Relaxed point defects in MgCdZn2S4 (I-4)

Each is one defect in a periodic cell, named by the atoms that it adds and removes. Nearby atoms may have rearranged, and its site needn't be the most stable one. Unless it was free, the lattice is the bulk crystal's, which may come from another functional.

P in place of one S atom (Cd6Mg6PS23Zn12, charge +1), relaxed in r2SCAN+rVV10:
48
Lattice="2.7917 -8.375 -5.4984 2.7917 8.375 -5.4984 8.375 -2.7917 5.4984" pbc="T T T"
Cd 5.438 -2.593 -8.373
Zn 8.066 -0.319 -7.942
S 6.999 -4.002 -6.999
S 4.081 -1.201 -6.777
S 9.765 -1.24 -6.812
S 6.983 1.281 -6.793
S 4.117 4.266 -6.803
Zn 5.747 -5.507 -5.817
Mg 2.868 -2.909 -5.506
Mg 8.405 2.753 -5.461
Zn 5.57 5.513 -5.506
Mg 8.364 -2.713 -5.434
Zn 5.519 0.039 -5.427
Zn 11.096 0.061 -5.371
S 4.452 -4.335 -4.256
S 4.362 7.11 -4.256
S 6.865 4.132 -4.177
S 9.939 -3.967 -4.097
S 6.799 -1.401 -4.101
S 12.422 -1.389 -4.126
S 4.257 1.486 -4.135
S 9.749 1.382 -3.975
Cd 8.539 -5.597 -2.813
Cd 2.805 -5.546 -2.759
Zn 5.612 -2.947 -2.822
Cd 2.789 -0.066 -2.803
Zn 5.506 2.898 -2.764
Zn 11.139 2.759 -2.688
Cd 8.351 5.504 -2.687
Zn 11.141 -2.645 -2.646
Cd 8.11 0.042 -2.492
S 4.175 -1.721 -1.465
S 6.978 -4.194 -1.39
S 1.425 1.509 -1.379
S 9.778 -7.174 -1.31
S 9.71 -1.479 -1.251
S 9.835 4.061 -1.262
P 6.58 1.78 -1.023
Mg 5.791 -0.576 -0.18
Mg 11.149 -11.059 -0.014
Zn 8.448 -2.979 0.007
Mg 11.089 0.031 0.057
Zn 8.318 2.9 0.074
S 4.937 1.584 0.458
S 9.683 -4.402 1.345
S 7.216 -1.565 1.419
S 9.558 1.396 1.367
Zn 8.376 -0.03 2.765

P in place of one S atom (Cd6Mg6PS23Zn12, charge +3), loosely relaxed in r2SCAN+rVV10:
48
Lattice="2.7917 -8.375 -5.4984 2.7917 8.375 -5.4984 8.375 -2.7917 5.4984" pbc="T T T"
Cd 5.672 -2.864 -8.286
Cd 5.566 2.761 -8.199
Zn 8.3 -0.12 -8.084
S 4.266 -1.401 -6.777
S 6.997 1.244 -6.771
S 4.155 4.342 -6.832
S 9.749 -1.332 -6.745
S 6.897 -4.585 -6.613
Mg 8.289 -2.811 -5.565
Mg 2.891 2.82 -5.472
Zn 5.633 -0.03 -5.44
Mg 2.858 8.332 -5.449
Zn 5.298 -5.698 -5.254
S 9.602 -4.844 -4.901
S 7.1 4.316 -4.397
S 12.413 -1.515 -4.161
S 4.407 1.459 -4.15
S 9.949 1.504 -4.185
S 4.212 -4.095 -4.077
S 6.881 -1.481 -4.124
S 4.366 6.937 -4.128
S 6.625 -7.082 -3.984
Zn 5.989 2.826 -3.245
Cd 8.752 -0.293 -3.069
Cd 8.32 -5.721 -2.745
Zn 5.579 -2.819 -2.716
Cd 2.793 0.085 -2.739
Zn 11.565 -2.547 -2.361
S 7.066 -4.013 -1.432
S 4.25 -1.455 -1.41
S 9.905 4.122 -1.43
S 9.82 -7.095 -1.319
S 9.879 -1.524 -1.257
S 1.289 1.506 -1.316
P 5.805 2.474 -0.994
Mg 5.714 -5.577 -0.167
Zn 2.831 -2.725 -0.118
Zn 8.404 -8.358 0.009
Mg 11.106 -5.558 0.049
Zn 8.33 -2.763 0.044
Mg 5.318 0.07 0.085
Zn 8.968 2.887 0.133
S 7.072 -1.193 1.212
S 9.654 -4.132 1.338
S 9.708 1.246 1.423
Zn 8.488 -5.56 2.711
Cd 5.655 -2.664 2.721
Zn 8.29 -0.051 2.802

P in place of one S atom (Cd6Mg6PS23Zn12, atomic moments summing to 0.6 μB), relaxed in r2SCAN+rVV10:
48
Lattice="2.7917 -8.375 -5.4984 2.7917 8.375 -5.4984 8.375 -2.7917 5.4984" pbc="T T T"
Cd 5.616 -2.821 -8.22
Zn 8.368 -0.02 -8.225
S 4.141 -1.266 -6.853
S 4.137 4.319 -6.86
S 7.097 -4.385 -6.842
S 9.732 -1.278 -6.821
S 7.019 1.271 -6.838
Mg 2.806 -8.364 -5.486
Zn 5.594 -5.588 -5.502
Mg 8.392 -2.809 -5.492
Zn 5.566 0.009 -5.523
S 4.325 -4.133 -4.188
S 6.833 -1.438 -4.196
S 12.44 -1.423 -4.165
S 4.275 1.443 -4.229
S 9.899 1.471 -4.183
S 6.854 4.17 -4.214
S 6.816 -7.028 -4.133
S 9.92 -4.129 -4.147
S 4.31 7.013 -4.149
Zn 5.648 2.722 -2.862
Cd 2.807 -5.567 -2.763
Cd 8.387 -5.588 -2.77
Zn 5.587 -2.785 -2.759
Zn 11.168 -2.76 -2.753
Cd 2.792 0.009 -2.77
Cd 8.318 0.064 -2.817
Cd 8.373 5.546 -2.728
S 6.951 -4.046 -1.361
S 4.201 -1.542 -1.362
S 9.762 -1.477 -1.374
S 9.81 -7.115 -1.341
S 1.365 1.522 -1.333
P 6.873 1.558 -1.252
S 9.849 4.071 -1.318
Zn 8.374 -8.369 0
Mg 5.589 -5.56 -0.036
Mg 11.161 -5.583 -0.019
Zn 2.762 -2.78 -0.025
Zn 8.368 -2.772 -0.009
Mg 11.133 0.03 -0.035
Zn 8.378 2.781 -0.012
Mg 5.521 -0.069 0.058
S 9.644 -4.222 1.308
S 7.108 -1.38 1.368
S 9.661 1.358 1.364
Zn 8.38 -5.556 2.738
Zn 8.386 -0.004 2.75

P in place of one S atom (Cd6Mg6PS23Zn12, charge +2, atomic moments summing to 0.5 μB), relaxed in r2SCAN+rVV10:
48
Lattice="2.7917 -8.375 -5.4984 2.7917 8.375 -5.4984 8.375 -2.7917 5.4984" pbc="T T T"
Cd 5.471 -2.594 -8.4
Zn 8.069 -0.313 -7.943
S 6.982 -4.049 -7.003
S 4.112 -1.227 -6.795
S 9.765 -1.25 -6.824
S 6.982 1.287 -6.808
S 4.131 4.264 -6.814
Zn 5.632 -5.446 -5.779
Mg 2.853 -2.86 -5.48
Mg 8.351 -2.737 -5.478
Zn 5.511 0.056 -5.47
Zn 11.154 0.057 -5.452
Mg 8.371 2.772 -5.482
Zn 5.571 5.471 -5.485
S 7.635 -6.67 -4.915
S 4.388 7.108 -4.265
S 4.42 -4.266 -4.215
S 4.221 1.443 -4.162
S 9.924 -3.954 -4.092
S 6.778 -1.405 -4.139
S 12.421 -1.393 -4.148
S 9.867 1.464 -4.097
S 6.85 4.089 -4.123
Cd 8.53 -0.215 -2.895
Cd 2.796 -5.555 -2.78
Zn 5.61 -2.9 -2.787
Cd 2.76 -0.053 -2.773
Zn 5.418 2.829 -2.811
Cd 8.551 -5.509 -2.691
Zn 11.198 -2.669 -2.652
Zn 11.169 2.785 -2.666
Cd 8.363 5.479 -2.669
S 6.944 -4.134 -1.351
S 4.152 -1.699 -1.434
S 1.397 1.514 -1.354
S 9.823 -7.143 -1.319
S 9.757 -1.52 -1.219
S 9.797 4.009 -1.242
P 6.399 1.891 -0.872
Mg 11.135 -11.096 -0.015
Zn 8.393 -2.943 0.043
Mg 5.561 -0.558 0.042
Mg 11.106 0.051 0.042
Zn 8.314 2.858 0.142
S 9.663 -4.352 1.356
S 7.179 -1.516 1.434
S 9.578 1.377 1.372
Zn 8.383 -0.024 2.773

P in place of one S atom (Cd12Mg12PS47Zn24, charge -1), relaxed in r2SCAN+rVV10:
96
Lattice="-8.375 -8.375 -5.4984 8.375 -8.375 -5.4984 5.5833 -5.5833 10.9969" pbc="T T T"
Cd -0.002 -13.952 -8.243
S 1.439 -15.475 -6.835
S -1.445 -12.426 -6.839
S 4.132 -12.442 -6.826
Zn 0.009 -16.746 -5.483
Mg 2.786 -13.97 -5.462
Zn 0.001 -11.156 -5.511
Zn 5.566 -11.17 -5.489
Mg 2.798 -8.372 -5.494
S -1.28 -15.288 -4.205
S 4.332 -15.332 -4.174
S 1.242 -12.589 -4.19
S 6.844 -12.612 -4.164
S -6.859 -9.726 -4.161
S -1.279 -9.719 -4.18
S 4.303 -9.735 -4.151
S -4.325 -7.022 -4.164
S 1.258 -7.032 -4.162
S 6.852 -7.027 -4.156
Zn 5.555 -13.966 -2.75
Cd -2.799 -11.162 -2.757
Zn 0.001 -8.395 -2.754
Cd 2.72 -16.684 -2.673
Zn 0.045 -14.012 -2.719
Cd 2.787 -11.221 -2.74
Cd 8.368 -11.173 -2.746
Zn -5.592 -8.37 -2.746
Zn 5.581 -8.382 -2.749
Cd -2.801 -5.592 -2.736
Cd 2.781 -5.593 -2.74
S 4.244 -18.29 -1.351
S -1.38 -12.679 -1.355
P 1.312 -15.231 -1.3
S 6.928 -15.229 -1.335
S 4.264 -12.677 -1.312
S 1.351 -9.658 -1.34
S -4.238 -9.636 -1.343
S 6.945 -9.634 -1.339
S -1.345 -7.119 -1.344
S 4.217 -7.124 -1.337
S 1.331 -4.067 -1.328
Zn 2.806 -19.523 0
Mg 5.552 -16.75 -0.006
Zn -2.774 -13.954 -0.002
Zn 2.737 -14 -0.044
Zn 8.365 -13.96 -0.002
Mg 0.002 -11.2 -0.01
Mg 5.594 -11.153 0.006
Zn -2.79 -8.381 0.002
Zn 2.785 -8.396 0.001
Mg -0.01 -5.596 0.008
Mg 5.57 -5.58 -0.021
Zn 2.775 -2.79 -0.005
S 7.102 -18.095 1.332
S 9.642 -15.394 1.342
S -4.054 -12.521 1.336
S 7.119 -12.512 1.337
S -1.517 -9.829 1.327
S 9.653 -9.829 1.315
S 1.523 -6.946 1.337
S 4.045 -4.231 1.322
S 1.526 -18.129 1.362
S 4.074 -15.387 1.354
S 1.549 -12.481 1.356
S 4.069 -9.802 1.352
Zn 2.795 -16.741 2.733
Cd 0.018 -13.959 2.702
Cd 5.587 -13.947 2.747
Zn 8.39 -11.146 2.748
Cd 5.629 -8.354 2.745
Zn 2.799 -5.592 2.746
Zn 8.372 -16.752 2.752
Cd 11.166 -13.944 2.754
Zn -2.784 -11.17 2.755
Zn 2.793 -11.145 2.765
Cd -0.012 -8.383 2.753
S 1.424 -15.491 4.156
S 7.035 -15.469 4.16
S -1.423 -12.451 4.156
S 4.13 -12.438 4.171
S 9.73 -12.425 4.173
S 1.437 -9.883 4.184
S 7.001 -9.928 4.169
S 4.151 -6.854 4.161
S 1.442 -4.328 4.156
Mg -2.793 -13.953 5.495
Mg 2.771 -13.963 5.486
Zn -0.012 -11.164 5.498
Zn 5.567 -11.176 5.499
Mg 2.799 -8.364 5.505
Mg 8.357 -8.395 5.518
Mg 2.795 -2.794 5.496
S 4.303 -9.735 6.844
S 6.812 -7.033 6.863
Zn 5.558 -8.375 8.263
S 4.212 -7.106 9.677
